Relaxed point defects in Pb2SbI (R-3m)

Each is one defect in a periodic cell, named by the atoms that it adds and removes. Nearby atoms may have rearranged, and its site needn't be the most stable one. Unless it was free, the lattice is the bulk crystal's, which may come from another functional.

One interstitial Ag atom (AgI12Pb24Sb12, charge -1), relaxed in r2SCAN+rVV10:
49
Lattice="-9.2028 2.6566 -7.7628 -2.3007 -9.2981 -7.7628 -11.5035 1.3283 7.7628" pbc="T T T"
I -11.126 -4.102 -11.586
Pb -13.793 -2.636 -9.549
Pb -11.473 -6.68 -9.43
Pb -6.914 -6.633 -9.448
Pb -9.121 -2.665 -9.396
Sb -13.787 -5.279 -7.883
Sb -18.331 -5.246 -7.901
Sb -11.483 -1.306 -7.862
Sb -9.172 -5.317 -7.72
Sb -4.622 -5.314 -7.734
Pb -9.323 -8.034 -6.202
Pb -20.613 -4.012 -6.153
Pb -16.079 -3.949 -6.203
Pb -11.534 -3.938 -6.183
Pb -13.782 -0.021 -6.175
Pb -9.16 0.037 -6.185
Pb -4.623 -8.003 -5.999
Pb -6.96 -3.947 -5.976
Ag -4.634 -5.309 -4.689
I -13.842 -2.664 -3.969
I -7.38 -6.904 -3.887
I -16.069 -6.556 -3.888
I -11.564 -6.603 -3.915
I -18.329 -2.658 -3.903
I -9.261 -2.581 -3.922
I -16.113 1.28 -3.92
I -11.461 1.257 -3.909
I -6.905 1.329 -3.894
I -4.542 -2.238 -3.83
Pb -9.245 -5.24 -1.724
Pb -11.607 -1.376 -1.684
Pb -6.96 -1.263 -1.661
Pb -2.267 -1.243 -1.658
Pb -13.772 2.606 -1.744
Pb -18.4 2.688 -1.663
Pb -13.814 -5.257 -1.64
Pb -16.083 -1.331 -1.644
Sb -6.873 -3.964 -0.113
Sb -9.351 -0.065 -0.059
Sb -13.779 -7.876 0.029
Sb -11.53 -3.992 0.049
Sb -18.315 0.015 0.029
Sb -13.828 0.002 0.04
Sb -4.599 0.037 0.023
Pb -9.172 -2.675 1.637
Pb -11.512 1.401 1.638
Pb -16.08 1.456 1.608
Pb -13.736 -2.597 1.697
I -11.469 -1.299 3.892

One interstitial Ag atom (AgI23Pb46Sb23, charge +1), relaxed in r2SCAN+rVV10:
93
Lattice="0 2.6566 15.5255 13.8042 -2.6566 7.7628 11.5035 11.9548 0" pbc="T T T"
Pb 2.295 1.35 1.642
Pb 11.511 9.324 1.667
I 4.604 2.647 3.865
I 9.22 2.652 3.862
I 11.503 6.647 3.882
I 6.905 6.651 3.885
I 13.821 10.633 3.869
Pb 4.622 -0.014 6.106
Pb 9.222 -0.015 6.099
Pb 11.569 3.939 6.061
Pb 6.926 3.953 6.066
Pb 16.129 3.983 6.122
Pb 9.241 7.949 6.115
Pb 13.866 7.95 6.075
Pb 18.406 7.974 6.137
Pb 11.534 11.954 6.067
Sb 2.294 1.323 7.743
Sb 6.906 1.326 7.745
Sb 11.516 1.318 7.74
Sb 16.109 1.332 7.747
Sb 4.563 5.273 7.689
Sb 9.253 5.272 7.694
Sb 13.813 5.316 7.744
Sb 11.552 9.288 7.707
Sb 18.396 5.321 7.78
Sb 16.1 9.298 7.771
Sb 20.706 9.298 7.754
Pb 6.89 6.44 9.289
Pb 9.374 10.747 9.315
Pb 11.487 -1.325 9.397
Pb 4.578 2.644 9.387
Pb 9.202 2.638 9.379
Pb 13.792 2.663 9.39
Pb 18.384 2.661 9.417
Pb 11.502 6.644 9.37
Pb 16.077 6.654 9.424
Pb 20.692 6.66 9.418
Pb 13.801 10.643 9.404
Pb 18.397 10.636 9.402
I 9.206 -0.004 11.637
I 13.789 -0.002 11.616
I 2.313 3.989 11.623
I 6.907 3.988 11.62
I 11.486 3.994 11.61
I 16.107 3.985 11.645
I 9.26 7.933 11.649
I 13.794 7.978 11.629
I 18.412 7.971 11.649
I 23 7.965 11.645
I 11.515 11.967 11.637
I 16.107 11.962 11.629
Pb 16.081 1.283 13.816
Pb 6.911 1.367 13.838
Pb 11.514 1.371 13.825
Pb 13.768 5.296 13.821
Pb 16.104 9.306 13.839
Pb 4.624 5.298 13.888
Pb 9.207 5.304 13.889
Pb 18.401 5.295 13.871
Pb 11.533 9.309 13.893
Pb 20.726 9.318 13.876
Pb 13.831 13.287 13.876
Pb 6.929 9.3 13.999
Sb 0.014 2.661 15.528
Sb 4.612 2.662 15.528
Sb 9.205 2.654 15.517
Sb 13.806 2.661 15.491
Sb 6.903 6.629 15.544
Sb 11.494 6.641 15.514
Sb 16.051 6.625 15.462
Sb 20.712 6.646 15.518
Sb 13.814 10.636 15.529
Sb 18.399 10.673 15.472
Sb 23.024 10.682 15.467
Sb 9.222 10.638 15.55
Pb 16.082 3.982 17.134
Pb 18.217 8.067 17.064
Pb 13.803 0.035 17.159
Pb 6.9 3.979 17.191
Pb 11.497 3.99 17.161
Pb 9.192 7.978 17.183
Pb 13.765 7.976 17.157
Pb 16.095 11.979 17.17
Pb 20.697 11.971 17.15
Ag 20.723 6.661 18.329
I 11.504 1.324 19.391
I 13.833 5.304 19.378
I 18.369 5.278 19.41
I 16.104 9.29 19.383
I 20.684 9.355 19.432
I 18.409 13.27 19.399
Pb 13.831 2.639 21.621
Pb 23.043 10.63 21.657

One interstitial Ag atom (AgI23Pb46Sb23, atomic moments summing to 0.4 μB), relaxed in r2SCAN+rVV10:
93
Lattice="0 2.6566 15.5255 13.8042 -2.6566 7.7628 11.5035 11.9548 0" pbc="T T T"
Sb 0.016 0.018 0.035
Pb 2.298 1.351 1.667
Pb 11.505 9.326 1.664
I 6.906 -1.319 3.881
I 4.607 2.662 3.884
I 9.215 2.654 3.889
I 11.481 6.646 3.89
I 6.903 6.651 3.908
I 13.811 10.626 3.898
Pb 4.615 -0.016 6.128
Pb 9.226 -0.022 6.129
Pb 11.557 3.946 6.098
Pb 6.917 3.952 6.102
Pb 16.129 3.969 6.137
Pb 13.839 7.948 6.111
Pb 18.397 7.981 6.148
Pb 11.524 11.943 6.102
Pb 9.219 7.947 6.16
Sb 4.571 5.281 7.729
Sb 9.236 5.27 7.736
Sb 11.526 9.291 7.748
Sb 2.293 1.329 7.764
Sb 6.9 1.319 7.764
Sb 11.516 1.322 7.765
Sb 16.112 1.327 7.774
Sb 13.823 5.305 7.765
Sb 18.407 5.323 7.764
Sb 16.088 9.302 7.792
Sb 20.705 9.298 7.785
Pb 6.883 6.447 9.347
Pb 11.486 -1.317 9.423
Pb 9.196 2.629 9.408
Pb 4.585 2.652 9.407
Pb 13.804 2.669 9.419
Pb 18.395 2.677 9.421
Pb 11.508 6.637 9.378
Pb 16.087 6.651 9.425
Pb 20.693 6.654 9.423
Pb 13.784 10.65 9.423
Pb 18.394 10.637 9.426
Pb 9.366 10.755 9.389
I 13.797 0.002 11.649
I 2.3 3.973 11.641
I 11.49 3.982 11.631
I 13.808 7.976 11.648
I 9.186 -0.026 11.652
I 6.904 3.967 11.653
I 16.111 3.983 11.65
I 9.322 7.908 11.666
I 18.408 7.962 11.668
I 22.995 7.96 11.664
I 11.522 11.981 11.68
I 16.098 11.963 11.66
Pb 11.482 1.34 13.843
Pb 16.089 1.294 13.849
Pb 6.916 1.347 13.881
Pb 4.623 5.284 13.909
Pb 9.209 5.305 13.898
Pb 13.778 5.292 13.856
Pb 18.399 5.288 13.903
Pb 11.545 9.312 13.917
Pb 16.108 9.297 13.883
Pb 20.721 9.287 13.923
Pb 13.817 13.278 13.905
Pb 6.928 9.298 13.969
Sb 13.776 2.642 15.492
Sb 9.203 2.673 15.534
Sb 6.898 6.643 15.527
Sb 11.502 6.645 15.542
Sb 16.06 6.622 15.498
Sb 9.214 10.632 15.547
Sb 18.403 10.658 15.519
Sb 23.015 10.658 15.488
Sb 4.606 2.65 15.552
Sb 20.7 6.634 15.597
Sb 13.818 10.632 15.555
Pb 16.062 3.973 17.134
Pb 18.218 8.059 17.127
Pb 13.788 0.023 17.171
Pb 6.899 4.001 17.182
Pb 11.49 3.989 17.176
Pb 9.185 7.983 17.186
Pb 13.778 7.987 17.186
Pb 16.095 11.974 17.198
Pb 20.704 11.981 17.155
Ag 20.719 6.658 18.47
I 11.509 1.325 19.417
I 18.306 5.226 19.409
I 13.819 5.304 19.402
I 16.1 9.299 19.437
I 20.704 9.439 19.46
Pb 13.828 2.635 21.647
Pb 23.046 10.636 21.682
